Relaxed surfaces of TlSbGe3Te5 (Cm)

Miller indices refer to the conventional cell with roughly a = 14.5 Å, b = 4.4 Å, c = 10.7 Å, beta = 119.5°. A slab's termination, or an adsorbate's site, needn't be the most stable one. Unless it was free, the lattice is the bulk crystal's, which may come from another functional.

A (001) slab (6 Ge, 2 Sb, 10 Te and 2 Tl atoms), relaxed in r2SCAN+rVV10 with the first 10 atoms held:
20
Lattice="4.2617 0 0 -2.1308 7.348 0 0 0 31.8973" pbc="T T F"
Te 2.131 6.047 11.794
Ge 2.131 0.905 12.786
Te 0 2.657 13.528
Ge 2.131 5.088 14.511
Te 0 6.826 15.223
Ge 0 1.649 16.674
Te 2.131 3.386 17.167
Tl 0 5.663 18.307
Te 0 0.517 19.278
Sb 2.131 2.452 20.372
Ge 2.134 3.089 7.368
Te 0.003 4.842 7.689
Tl 2.133 7.258 8.727
Te 2.133 2.073 9.924
Sb 0 4.064 10.927
Te -0.001 4.437 21.299
Ge 2.122 6.711 22.287
Te 2.121 1.09 22.951
Ge -0.005 3.743 23.974
Te 2.126 5.413 24.705

A (010) slab (15 Ge, 5 Sb, 25 Te and 5 Tl atoms), relaxed in r2SCAN+rVV10:
50
Lattice="11.0694 0 0 3.4688 12.5778 0 0 0 22.9234" pbc="T T F"
Tl 10.894 0.127 6.821
Te 9.162 4.592 7.076
Te 4.818 7.533 7.139
Te 1.835 2.458 7.268
Te 8.85 12.523 7.329
Sb 7.401 10.22 7.367
Ge 7.408 2.684 7.481
Ge 3.546 5.233 7.518
Ge 11.032 7.781 7.512
Te 12.425 9.966 7.454
Te 5.305 11.101 9.146
Ge 3.536 1.413 9.21
Sb 11.081 3.712 9.158
Tl 7.174 6.282 9.154
Ge 3.557 8.761 9.19
Te 8.859 1.223 9.292
Te 5.214 3.705 9.3
Te 12.664 6.279 9.331
Ge 10.727 11.306 9.325
Te 9.097 8.827 9.373
Tl 0.008 0.018 11.462
Te 1.84 2.444 11.462
Ge 7.594 2.641 11.462
Te 9.098 4.827 11.462
Ge 3.791 5.083 11.462
Te 5.024 7.481 11.462
Ge 11.064 7.731 11.462
Te 12.358 9.977 11.462
Sb 7.278 10.311 11.462
Te 8.874 12.526 11.462
Te 9.097 8.827 13.55
Te 8.859 1.223 13.631
Te 5.214 3.705 13.623
Te 12.664 6.279 13.592
Ge 10.727 11.306 13.598
Ge 3.536 1.413 13.713
Ge 3.557 8.761 13.733
Sb 11.081 3.712 13.765
Tl 7.174 6.282 13.77
Te 5.305 11.101 13.778
Ge 7.408 2.684 15.443
Ge 3.546 5.233 15.405
Ge 11.032 7.781 15.411
Te 12.425 9.966 15.469
Sb 7.401 10.22 15.556
Te 8.85 12.523 15.595
Te 1.835 2.458 15.656
Te 9.162 4.592 15.848
Te 4.818 7.533 15.785
Tl 10.894 0.127 16.103

A (001) slab (6 Ge, 2 Sb, 10 Te and 2 Tl atoms), relaxed in r2SCAN+rVV10 with the first 10 atoms held:
20
Lattice="4.2617 0 0 -2.1308 7.348 0 0 0 32.2087" pbc="T T F"
Te 0 2.657 11.895
Ge 2.131 5.088 12.878
Te 0 6.826 13.591
Ge 0 1.649 15.041
Te 2.131 3.386 15.535
Tl 0 5.663 16.674
Te 0 0.517 17.646
Sb 2.131 2.452 18.739
Te 0 4.424 19.635
Ge 2.131 6.63 20.628
Tl 2.139 7.298 7.177
Te 2.14 2.061 8.175
Sb 0.007 3.96 9.326
Te 2.139 6.002 10.128
Ge 2.133 0.884 11.048
Te 2.132 1.034 21.412
Ge -0.005 3.559 22.449
Te 2.124 5.262 23.107
Ge 2.131 0.459 24.178
Te 0.001 2.051 24.882
